Relaxed surfaces of Sc3B4HMg (P3m1)

Miller indices refer to the conventional cell with roughly a = 3.2 Å, c = 12.5 Å. A slab's termination, or an adsorbate's site, needn't be the most stable one. Unless it was free, the lattice is the bulk crystal's, which may come from another functional.

A (0001) slab (4 B, 1 H, 1 Mg and 3 Sc atoms), relaxed in r2SCAN with the first 3 atoms held:
9
Lattice="3.1635 0 0 -1.5817 2.7397 0 0 0 25.4729" pbc="T T F"
B 1.582 0.913 11.85
B 0 1.826 11.846
Sc 0 0 13.63
Mg 0 1.826 7.4
Sc 0 0 10.15
B 1.582 0.913 15.43
B 0 1.826 15.379
Sc 0 0 17.11
H 0 1.826 18.152

A (01-13) slab (20 B, 5 H, 5 Mg and 15 Sc atoms), relaxed in r2SCAN with the first 15 atoms held:
45
Lattice="3.1635 0 0 -1.5817 15.0164 0 0 0 25.2763" pbc="T T F"
Sc 0 2.929 10.685
B 1.582 1.001 10.854
H 1.582 4.195 10.948
B 1.582 12.543 12.036
Mg 0 7.364 12.149
Sc 0 10.632 12.194
B 1.582 1.986 12.393
Sc 0 0.019 12.588
B 0 13.046 12.798
Sc 1.582 4.429 12.978
B 0 2.501 13.147
H 0 5.695 13.241
B 0 14.042 14.329
Mg 1.582 8.864 14.442
Sc 1.582 12.132 14.487
Sc 0 7.815 7.32
Mg 0 4.397 7.475
B 1.582 9.452 7.698
Sc 1.582 12.016 7.965
B 0 13.892 8.051
B 0 10.005 8.294
Sc 1.582 1.296 8.412
H 0 2.642 8.472
B 1.582 14.428 8.598
Mg 1.582 5.878 9.756
B 0 11.041 9.764
Sc 1.582 9.117 10.003
B 0 0.492 10.119
Sc 0 13.503 10.358
B 1.582 11.55 10.512
B 0 3.486 14.68
Sc 1.582 1.547 14.822
B 1.582 14.522 15.081
Sc 0 5.997 15.205
B 1.582 4.005 15.414
H 1.582 7.318 15.676
B 0 0.606 16.591
Mg 0 10.365 16.8
Sc 0 13.771 16.766
B 1.582 5.002 16.921
B 1.582 1.145 17.128
Sc 0 3.031 17.211
B 0 5.552 17.495
Sc 1.582 7.269 17.737
H 0 8.746 18.022

A (10-12) slab (20 B, 5 H, 5 Mg and 15 Sc atoms), relaxed in r2SCAN with the first 14 atoms held:
45
Lattice="3.1635 0 0 0 13.71 0 0 0 27.1918" pbc="T T F"
Mg 0 4.416 11.962
B 0 9.179 12.046
Sc 1.582 7.266 12.208
Sc 0 1.018 12.473
B 1.582 12.783 12.621
B 0 12.434 13.465
Sc 1.582 10.446 13.594
H 1.582 1.493 13.676
B 0 8.446 13.719
Mg 1.582 3.321 14.473
B 1.582 8.084 14.557
Sc 0 6.171 14.719
Sc 1.582 13.633 14.984
B 0 11.688 15.132
Sc 0 2.909 7.305
B 1.582 1.3 7.815
H 1.582 3.795 8.403
B 0 0.915 8.522
Sc 1.582 12.609 8.529
B 0 10.811 8.939
Mg 1.582 5.53 9.395
Sc 0 8.488 9.636
B 1.582 10.362 9.566
Sc 1.582 2.182 10.007
B 0 0.162 10.136
B 1.582 13.542 10.964
Sc 0 11.573 11.146
H 0 2.612 11.208
B 1.582 9.525 11.222
Sc 0 9.317 16.042
B 1.582 11.374 15.98
B 1.582 7.352 16.213
H 0 0.364 16.336
Mg 0 2.261 16.894
B 0 6.985 17.037
Sc 1.582 5.037 17.149
B 1.582 10.512 17.632
Sc 0 12.422 17.604
B 0 10.053 18.25
Sc 1.582 8.247 18.647
H 1.582 13.434 18.645
B 0 6.222 18.651
B 1.582 5.806 19.339
Mg 1.582 1.502 19.538
Sc 0 4.295 20.041

A (21-32) slab (40 B, 10 H, 10 Mg and 30 Sc atoms), relaxed in r2SCAN with the first 34 atoms held:
90
Lattice="8.3698 0 0 -2.3914 12.7369 0 0 0 25.0094" pbc="T T F"
B 1.196 1.191 10.575
B 2.989 1.153 10.919
H 1.196 3.796 11.005
B 4.185 10.27 11.022
Sc 2.391 12.086 10.972
Mg 1.196 5.764 11.329
Sc -0.598 8.494 11.429
B 5.978 10.217 11.363
Sc 4.783 2.78 11.537
B 6.576 1.022 11.597
B 0 0.984 11.941
H 6.576 3.627 12.026
B 1.196 10.101 12.044
Sc -0.598 11.918 11.993
Mg 6.576 5.595 12.351
B 2.989 10.049 12.385
Sc 4.783 8.326 12.451
B 3.587 0.854 12.619
Sc 1.794 2.611 12.559
B 5.381 0.816 12.962
H 3.587 3.459 13.048
Sc 4.783 11.749 13.015
B -1.794 9.933 13.065
Mg 3.587 5.427 13.372
B 0 9.88 13.407
Sc 1.794 8.157 13.473
B 0.598 0.686 13.641
Sc 7.174 2.443 13.58
B 2.391 0.647 13.984
Sc 1.794 11.581 14.037
H 0.598 3.291 14.07
B 3.587 9.764 14.087
Mg 0.598 5.259 14.394
B 5.381 9.712 14.428
H 6.551 3.699 6.62
Sc -0.035 3.271 7.393
B 1.917 1.707 7.861
H 1.587 4.425 7.867
Sc 2.982 12.577 7.937
B 3.489 1.564 8.001
Sc 5.419 3.112 8.188
Sc 0.029 9.251 8.244
Mg 1.687 6.292 8.311
B 4.874 10.783 8.29
B -1.93 10.642 8.454
B 7.187 1.649 8.671
B 0.585 1.548 8.899
Sc -0.025 12.371 8.908
B 1.793 10.701 9.069
Mg 7.211 6.075 9.214
B 3.539 10.578 9.292
Sc 5.342 8.781 9.383
Sc 2.415 3.251 9.5
B 4.21 1.322 9.583
H 4.328 3.968 9.75
B 5.985 1.318 9.905
B -1.189 10.418 10.029
Sc 5.389 12.311 9.96
Mg 4.186 5.91 10.303
Sc 2.368 8.677 10.335
B 0.607 10.397 10.354
Sc 7.779 2.977 10.538
Sc -1.191 7.929 14.518
B 5.964 0.493 14.652
Sc 4.194 2.26 14.666
B 7.761 0.5 14.972
Sc -1.205 11.342 15.028
B 0.584 9.602 15.107
H 5.998 3.081 15.346
Sc 4.138 7.742 15.44
B 2.357 9.542 15.422
Mg 5.946 5.109 15.47
B 3.037 0.327 15.713
Sc 1.206 2.182 15.682
B 4.788 0.198 15.942
H 2.957 3.149 16.062
B 5.978 9.368 16.083
Sc 4.217 11.268 16.129
B -0.604 9.262 16.37
B 0.131 0.241 16.543
Mg 2.961 4.981 16.491
B 1.695 0.122 16.698
Sc 6.599 1.678 16.74
Sc 1.207 7.783 16.766
H -0.272 3.098 17.018
B 3.087 9.338 17.005
Sc 1.19 11.052 17.075
B 4.669 9.168 17.185
Mg -0.036 5.005 17.468
Sc 6.553 7.818 17.711

A (12-32) slab (40 B, 10 H, 10 Mg and 30 Sc atoms), relaxed in r2SCAN with the first 33 atoms held:
90
Lattice="8.3698 0 0 2.3914 12.7369 0 0 0 25.201" pbc="T T F"
B 2.989 11.283 10.922
Sc 2.391 0.359 10.973
B 4.185 2.145 11.028
Mg 9.566 6.886 11.296
B 5.978 2.219 11.366
Sc 7.772 3.958 11.429
Sc 4.783 9.673 11.537
H 1.196 4.918 11.621
B 6.576 11.392 11.603
B 8.37 11.452 11.943
Sc 7.772 0.528 11.994
B 1.196 2.313 12.05
Mg 6.576 7.055 12.318
B 2.989 2.387 12.388
Sc 4.783 4.127 12.451
H 6.576 5.087 12.642
Sc 10.163 9.841 12.559
B 3.587 11.56 12.625
Sc 4.783 0.696 13.016
B 5.381 11.62 12.965
B 6.576 2.482 13.072
Mg 3.587 7.223 13.34
B 8.37 2.556 13.409
Sc 1.794 4.295 13.473
Sc 7.174 10.009 13.58
B 8.968 11.729 13.647
H 3.587 5.255 13.664
Sc 1.794 0.864 14.038
B 2.391 11.789 13.987
B 3.587 2.65 14.093
B 5.381 2.724 14.431
Mg 8.968 7.391 14.362
Sc 7.174 4.463 14.494
Sc 8.431 9.342 7.295
B 10.284 10.667 7.793
Sc 5.364 12.56 7.933
B 3.508 10.88 7.993
Mg 1.822 6.487 8.18
B 4.89 1.714 8.314
Sc 8.438 3.2 8.287
Sc 5.314 9.31 8.258
B 6.456 1.79 8.457
H 1.496 4.632 8.631
B 7.176 10.762 8.636
Sc 8.334 0.04 8.885
B 8.974 10.874 8.931
Mg 7.214 6.638 9.014
B 1.794 1.715 9.071
B 3.541 1.86 9.286
H 7.308 4.601 9.336
Sc 5.42 3.686 9.419
Sc 2.429 9.261 9.558
B 4.207 11.077 9.596
B 5.991 11.118 9.899
Sc 5.393 0.127 9.962
B 7.191 1.97 10.037
Mg 4.293 6.783 10.203
Sc 2.367 3.763 10.349
B 0.608 2.035 10.356
H 4.135 4.808 10.5
Sc 7.766 9.45 10.505
B 9.577 11.229 10.59
Sc 4.202 10.197 14.646
B 5.964 11.912 14.656
H 9.044 5.416 14.804
Sc 7.165 1.066 15.044
B 7.759 11.93 14.986
B 0.592 2.795 15.112
B 2.364 2.861 15.428
Sc 4.202 4.72 15.496
Mg 6.008 7.653 15.509
Sc 9.562 10.257 15.652
B 3.033 12.075 15.722
H 6.018 5.635 15.919
B 4.777 12.209 15.942
Sc 4.211 1.145 16.116
B 6.003 2.996 16.122
H 2.712 5.909 16.141
B 7.775 3.139 16.368
Mg 3.026 7.749 16.487
B 8.488 12.146 16.566
Sc 1.185 4.698 16.691
B 10.059 12.27 16.71
Sc 6.528 10.746 16.769
B 3.109 3.07 16.98
Sc 1.184 1.366 17.068
B 4.676 3.234 17.201
Mg 8.376 7.755 17.456
Sc 6.618 4.687 17.605
H 8.358 5.769 18.077

A (11-20) slab (28 B, 7 H, 7 Mg and 21 Sc atoms), relaxed in r2SCAN:
63
Lattice="5.4793 0 0 0 12.5675 0 0 0 24.3905" pbc="T T F"
Sc 2.786 3.235 7.313
Sc 2.713 9.343 7.265
Mg 4.625 6.507 7.392
Sc 2.731 12.561 7.385
B 0.837 1.778 7.612
B 4.668 1.781 7.63
B 0.812 10.785 7.614
B 4.635 10.786 7.605
H 4.227 4.64 7.701
H 1.936 4.418 8.787
Mg 1.902 6.464 8.919
B 1.848 1.747 9.049
Sc 0.028 3.56 8.992
Sc 5.459 9.058 9.027
B 3.628 10.786 9.047
B 3.645 1.774 9.055
B 1.828 10.786 9.052
Sc 5.478 12.566 9.056
H 4.552 4.446 10.541
Sc 2.74 0.004 10.614
B 0.909 1.818 10.626
B 4.57 1.774 10.631
Sc 2.729 3.503 10.593
Mg 4.661 6.411 10.641
Sc 2.739 9.074 10.58
B 0.912 10.779 10.632
B 4.559 10.77 10.633
Sc 5.476 0.001 12.195
B 1.829 1.777 12.195
B 3.647 1.815 12.195
Sc 0 3.525 12.195
H 1.858 4.397 12.195
Mg 1.888 6.381 12.195
Sc 0.002 9.084 12.195
B 1.835 10.775 12.195
B 3.637 10.777 12.195
Mg 4.661 6.411 13.75
Sc 2.74 0.004 13.777
B 0.909 1.818 13.765
B 4.57 1.774 13.759
Sc 2.729 3.503 13.797
H 4.552 4.446 13.85
Sc 2.739 9.074 13.81
B 0.912 10.779 13.759
B 4.559 10.77 13.758
B 1.848 1.747 15.342
B 3.645 1.774 15.335
B 1.828 10.786 15.338
B 3.628 10.786 15.343
Sc 5.478 12.566 15.334
Sc 0.028 3.56 15.398
Sc 5.459 9.058 15.363
Mg 1.902 6.464 15.471
H 1.936 4.418 15.604
H 4.227 4.64 16.69
B 0.837 1.778 16.778
B 4.668 1.781 16.76
B 0.812 10.785 16.776
B 4.635 10.786 16.786
Mg 4.625 6.507 16.998
Sc 2.731 12.561 17.006
Sc 2.786 3.235 17.077
Sc 2.713 9.343 17.126

A (12-33) slab (44 B, 11 H, 11 Mg and 33 Sc atoms), relaxed in r2SCAN with the first 36 atoms held:
99
Lattice="8.3698 0 0 -0.5978 12.9457 0 0 0 25.4807" pbc="T T F"
B 2.989 11.405 10.8
Sc 2.391 3.895 10.879
B 0.598 2.156 10.953
H 4.185 4.867 10.994
Mg 1.196 7.051 11.521
Sc 4.783 9.848 11.54
B 6.576 11.567 11.471
B 4.185 2.303 11.628
Sc 2.391 0.519 11.713
B 0 11.654 11.805
Sc 7.772 4.143 11.884
B 5.978 2.404 11.958
H 1.196 5.115 11.999
Mg 6.576 7.3 12.526
Sc 1.794 10.097 12.546
B 3.587 11.816 12.476
B 1.196 2.552 12.633
Sc 7.772 0.768 12.718
B 5.381 11.902 12.81
Sc 4.783 4.392 12.889
B 2.989 2.652 12.963
H 6.576 5.363 13.004
Mg 3.587 7.548 13.531
B 0.598 12.064 13.481
B 6.576 2.8 13.638
Sc 7.174 10.345 13.551
Sc 4.783 1.016 13.723
B 2.391 12.151 13.816
Sc 1.794 4.64 13.894
B 0 2.901 13.969
H 3.587 5.612 14.01
Mg 0.598 7.797 14.536
B 5.978 12.313 14.487
B 3.587 3.049 14.643
Sc 4.185 10.593 14.556
Sc 1.794 1.265 14.729
Sc 0.017 9.177 7.351
Mg 4.745 6.099 7.533
B 1.892 10.552 7.748
Sc 5.368 12.443 7.728
Sc 3.053 2.893 7.817
B 3.48 10.77 7.924
B 7.869 1.411 7.954
H 4.572 4.251 7.977
B 1.065 1.507 8.086
Sc 5.321 9.205 8.308
Mg 1.81 6.314 8.439
B 7.168 10.713 8.573
B 4.782 1.459 8.722
Sc 2.356 12.735 8.662
H 1.922 4.334 8.798
B 0.585 10.857 8.84
B 6.526 1.629 8.92
Sc 0.027 3.465 8.905
Mg 7.226 6.666 9.319
B 4.205 11.091 9.49
B 1.808 1.801 9.648
Sc 2.423 9.265 9.593
Sc -0.588 12.911 9.722
Sc 5.362 3.612 9.818
B 5.984 11.167 9.795
H 7.118 4.69 9.889
B 3.595 1.893 9.962
Mg 4.25 6.834 10.531
Sc 7.773 9.555 10.542
B 1.208 11.33 10.475
B 7.182 2.06 10.631
Sc 5.382 0.255 10.726
B 7.765 12.375 14.823
Sc 7.189 4.973 14.916
B 5.365 3.149 14.965
H 0.722 5.869 15.137
B 2.974 12.579 15.469
B 0.589 3.282 15.643
Mg 6.001 8.05 15.563
Sc 1.205 10.849 15.641
Sc 7.161 1.548 15.714
B 4.767 12.618 15.802
Sc 4.188 5.243 15.885
B 2.363 3.378 15.959
H 6 6.159 16.238
B 0.039 12.829 16.519
B 6.007 3.569 16.631
H 2.787 6.53 16.649
Mg 3.074 8.437 16.593
Sc 6.584 11.008 16.564
B 2.38 0.038 16.729
Sc 4.21 1.72 16.761
B 7.775 3.725 16.861
Sc 1.195 5.309 17.073
B 5.5 12.939 17.368
B 7.669 0.137 17.492
B 3.117 3.697 17.489
Mg 0.013 8.351 17.562
Sc 3.508 11.636 17.64
Sc 1.178 2.019 17.699
B 4.681 3.879 17.687
Sc 6.634 5.372 17.979
H 0.022 6.458 18.409

A (11-21) slab (28 B, 7 H, 7 Mg and 21 Sc atoms), relaxed in r2SCAN with the first 24 atoms held:
63
Lattice="5.4793 0 0 2.7397 12.6666 0 0 0 25.6667" pbc="T T F"
Sc 5.479 3.077 10.804
H 1.826 3.986 10.918
Mg 1.826 5.965 11.168
Sc 5.479 8.654 11.506
B 3.653 10.33 11.717
B 7.306 10.327 11.716
Sc 5.479 12.097 11.939
B 0.913 1.187 12.16
B 4.566 1.169 12.158
Sc 2.74 2.88 12.373
H 4.566 3.789 12.488
Mg 4.566 5.768 12.737
Sc 2.74 8.457 13.075
B 4.566 10.129 13.286
B 6.393 10.133 13.286
Sc 2.74 11.899 13.509
B 1.826 0.972 13.727
B 3.653 0.99 13.73
Sc 5.479 2.682 13.943
H 1.826 3.591 14.057
Mg 1.826 5.57 14.306
Sc 5.479 8.259 14.645
B 3.653 9.935 14.856
B 7.306 9.932 14.855
Sc 5.535 3.138 7.524
B 1.988 1.828 7.789
B 3.539 1.838 7.753
H 1.446 4.613 7.99
Mg 1.861 6.489 7.984
Sc 5.454 9.29 8.226
B 3.551 10.681 8.747
B 7.383 10.681 8.741
Sc 5.478 12.427 8.689
B 0.911 1.627 9.084
B 4.598 1.606 9.069
H 4.705 4.254 9.08
Sc 2.778 3.482 9.231
Mg 4.608 6.239 9.524
Sc 2.723 8.795 9.941
B 4.571 10.506 10.169
B 6.374 10.506 10.165
Sc 2.743 12.312 10.359
B 1.842 1.353 10.599
B 3.651 1.4 10.595
Sc 5.477 11.666 15.039
B 0.921 0.801 15.278
B 4.555 0.764 15.275
Sc 2.742 2.468 15.58
H 4.638 3.36 15.912
Mg 4.573 5.423 15.974
Sc 2.719 8.064 16.27
B 4.568 9.747 16.409
B 6.378 9.746 16.413
Sc 2.739 11.548 16.632
B 1.887 0.481 16.739
B 3.603 0.488 16.747
H 1.565 3.365 17.15
Sc 5.528 1.961 17.199
Mg 1.815 5.261 17.481
B 7.374 9.646 17.877
B 3.568 9.652 17.874
Sc 5.466 8.164 18.037
Sc 5.47 11.343 18.173

A (11-22) slab (28 B, 7 H, 7 Mg and 21 Sc atoms), relaxed in r2SCAN with the first 23 atoms held:
63
Lattice="5.4793 0 0 0 12.9595 0 0 0 25.2348" pbc="T T F"
Sc 2.74 8.459 10.777
Sc 0 2.622 10.939
H 1.826 3.51 11.162
B 0.913 10.097 11.189
B 4.566 10.093 11.188
Mg 1.826 5.444 11.649
Sc 2.74 11.823 11.624
B 0.913 0.581 12.056
B 4.566 0.563 12.052
Sc 0 8.072 12.311
Sc 2.74 2.236 12.473
H 4.566 3.124 12.696
B 1.826 9.707 12.722
B 3.653 9.711 12.723
Mg 4.566 5.058 13.183
Sc 0 11.437 13.158
B 1.826 0.177 13.586
B 3.653 0.195 13.59
Sc 2.74 7.686 13.845
Sc 0 1.85 14.007
H 1.826 2.738 14.23
B 0.913 9.325 14.257
B 4.566 9.321 14.256
Sc 2.688 9.568 7.624
Sc 0.058 3.09 7.698
B 1.989 1.755 7.799
B 3.54 1.775 7.756
H 1.484 4.538 8.278
B 0.819 10.823 8.269
B 4.638 10.805 8.272
Sc 2.739 12.558 8.439
Mg 2.029 6.373 8.549
B 4.598 1.38 9.037
B 0.912 1.398 9.056
Sc 0.001 8.819 9.252
Sc 2.781 3.225 9.426
H 4.723 3.967 9.397
B 1.831 10.472 9.686
B 3.639 10.458 9.679
Sc 0.001 12.234 10.079
Mg 4.594 5.821 10.153
B 1.842 0.937 10.525
B 3.651 0.979 10.526
Sc 2.736 11.019 14.646
Mg 1.832 4.736 14.701
B 4.552 12.738 15.093
B 0.916 12.777 15.102
Sc 5.476 7.291 15.427
Sc 2.732 1.424 15.596
B 1.834 8.95 15.78
B 3.637 8.953 15.782
H 4.621 2.269 16.007
Sc 5.477 10.705 16.216
Mg 4.45 4.29 16.283
B 1.883 12.278 16.515
B 3.598 12.288 16.522
Sc 0.035 0.737 17.146
Sc 2.716 7.154 17.214
B 0.829 8.67 17.214
B 4.637 8.66 17.209
H 1.564 2.081 17.253
Mg 1.664 3.962 17.625
Sc 2.733 10.314 17.715

A (21-33) slab (44 B, 11 H, 11 Mg and 33 Sc atoms), relaxed in r2SCAN with the first 38 atoms held:
99
Lattice="8.3698 0 0 0.5978 12.9457 0 0 0 26.0646" pbc="T T F"
B 0.598 10.08 10.958
H 1.196 3.458 11.099
B 6.576 0.647 11.471
Sc 4.783 2.404 11.55
Mg 1.196 5.395 11.578
B 4.185 9.911 11.628
Sc 2.391 11.725 11.721
B 8.37 0.582 11.81
Sc 7.772 8.109 11.893
B 5.978 9.832 11.964
H 6.576 3.21 12.105
B 3.587 0.398 12.476
Sc 1.794 2.155 12.555
Mg 6.576 5.146 12.583
B 1.196 9.662 12.633
Sc 7.772 11.477 12.726
B 5.381 0.333 12.816
Sc 4.783 7.86 12.898
B 2.989 9.583 12.969
H 3.587 2.962 13.11
B 0.598 0.15 13.481
Sc 7.174 1.907 13.56
Mg 3.587 4.898 13.588
B 6.576 9.414 13.638
Sc 4.783 11.229 13.731
B 2.391 0.085 13.821
Sc 1.794 7.612 13.904
B 8.37 9.335 13.974
H 0.598 2.713 14.115
B 6.576 12.847 14.487
Sc 4.185 1.658 14.565
Mg 0.598 4.649 14.594
B 3.587 9.165 14.643
Sc 1.794 10.98 14.736
B 8.37 12.782 14.826
Sc 7.174 7.363 14.909
B 5.381 9.086 14.979
H 5.978 2.465 15.12
Sc 8.445 3.076 7.43
Sc 5.989 12.755 7.729
B 1.928 1.635 7.791
Sc 2.968 9.44 7.781
B 3.512 1.497 7.931
B 7.858 10.902 7.945
B 1.061 10.771 8.076
H 1.463 4.418 8.175
Sc 5.419 3.037 8.455
Mg 1.983 6.247 8.547
B 7.196 1.462 8.574
B 4.789 10.742 8.709
Sc 2.977 12.449 8.688
H 7.245 4.019 8.779
B 0.609 1.357 8.855
Sc 8.368 8.829 8.868
B 6.529 10.602 8.923
B 4.215 1.122 9.502
Mg 7.191 5.888 9.507
Sc 2.423 3.031 9.563
B 1.797 10.409 9.645
Sc 8.385 12.272 9.738
B 5.999 1.085 9.815
Sc 5.364 8.632 9.839
H 4.281 3.704 9.99
B 3.598 10.337 9.96
B 1.222 0.88 10.486
Sc 7.769 2.686 10.546
Mg 4.236 5.64 10.559
B 7.18 10.139 10.625
Sc 5.384 11.979 10.727
B 2.997 0.841 10.828
Sc 2.401 8.351 10.829
Mg 5.943 4.466 15.495
B 3.576 12.582 15.48
Sc 1.194 1.395 15.631
B 0.591 8.932 15.657
Sc 7.167 10.673 15.71
B 5.372 12.56 15.801
Sc 4.137 7.036 15.853
B 2.364 8.856 15.961
H 2.986 2.152 16.369
B 0.653 12.338 16.531
Sc 6.6 1.239 16.628
Mg 2.875 4.139 16.553
B 5.987 8.626 16.621
B 2.401 12.188 16.738
Sc 4.222 10.513 16.784
B 7.769 8.489 16.888
H 8.309 2.289 17.066
Sc 1.23 7.005 17.174
B 6.119 12.188 17.348
B 3.093 8.54 17.526
B 7.681 12.058 17.493
Sc 3.617 0.661 17.648
Mg 8.259 4.149 17.641
B 4.674 8.343 17.68
Sc 1.201 10.226 17.729
H 5.138 2.027 17.961
Sc 6.544 6.898 18.097
Mg 5.231 3.922 18.404

A (21-31) slab (40 B, 10 H, 10 Mg and 30 Sc atoms), relaxed in r2SCAN with the first 35 atoms held:
90
Lattice="8.3698 0 0 2.9892 12.61 0 0 0 25.6006" pbc="T T F"
Sc 7.772 8.835 10.805
B 2.989 1.476 10.891
Mg 9.566 6.105 10.927
Sc 7.772 12.293 11.09
B 9.566 10.486 11.288
Sc 4.783 3.148 11.376
B 6.576 1.401 11.578
B 2.989 10.462 11.632
H 6.576 4.032 11.795
Sc 4.783 8.75 11.837
B 8.37 1.391 11.924
Mg 6.576 6.02 11.959
Sc 4.783 12.208 12.122
B 6.576 10.401 12.32
Sc 1.794 3.063 12.408
B 3.587 1.316 12.61
B 8.37 10.377 12.664
H 3.587 3.947 12.827
Sc 10.163 8.665 12.869
B 5.381 1.306 12.956
Mg 3.587 5.935 12.991
Sc 10.163 12.123 13.154
Sc 7.174 2.978 13.44
B 3.587 10.316 13.352
B 0.598 1.231 13.642
B 5.381 10.292 13.696
H 8.968 3.862 13.859
Sc 7.174 8.58 13.901
B 2.391 1.221 13.988
Mg 8.968 5.85 14.023
Sc 7.174 12.038 14.186
B 8.968 10.231 14.384
Sc 4.185 2.893 14.472
B 5.978 1.146 14.674
B 10.761 10.207 14.728
B 1.917 1.756 7.844
B 3.496 1.688 7.938
Sc 8.413 12.542 8.011
Sc 5.462 3.138 8.103
B 10.262 10.742 8.545
B 7.17 1.639 8.606
Sc 5.428 9.227 8.605
B 3.457 10.617 8.698
B 0.549 1.685 8.757
H 6.804 4.501 8.875
Mg 7.243 6.379 8.852
Sc 5.365 12.392 8.996
B 7.187 10.741 9.316
Sc 2.476 3.381 9.36
B 4.203 1.535 9.541
H 4.345 4.256 9.481
B 8.923 10.638 9.545
Mg 4.281 6.262 9.826
Sc 2.345 8.837 9.783
B 5.992 1.535 9.882
Sc 10.795 12.419 10.076
Sc 7.766 3.239 10.301
B 4.194 10.545 10.286
B 1.221 1.484 10.541
B 5.996 10.54 10.611
H 1.175 4.152 10.678
B 7.772 1.134 14.999
H 6.038 3.754 15.032
Sc 4.176 8.449 14.952
Mg 5.996 5.783 15.091
Sc 4.185 11.923 15.222
B 5.96 10.153 15.413
Sc 1.222 2.865 15.515
B 3.005 1.031 15.663
B 7.733 10.138 15.738
Sc 9.509 8.329 15.905
B 4.756 1.078 16
H 3.029 3.679 16.11
Mg 2.97 5.728 16.194
Sc 9.603 11.926 16.323
H 8.086 3.916 16.445
B 2.988 10.011 16.411
B 8.518 1.026 16.565
Sc 6.576 2.582 16.676
B 4.769 9.907 16.701
B 1.76 0.979 16.948
Mg 8.368 5.638 17.206
Sc 6.58 8.461 17.217
B 8.458 10.052 17.331
Sc 6.479 11.727 17.296
B 10.041 9.892 17.516
Sc 3.578 2.415 17.57
Sc 3.546 8.535 18.12
H 5.319 3.468 18.187
Mg 5.379 5.609 18.172
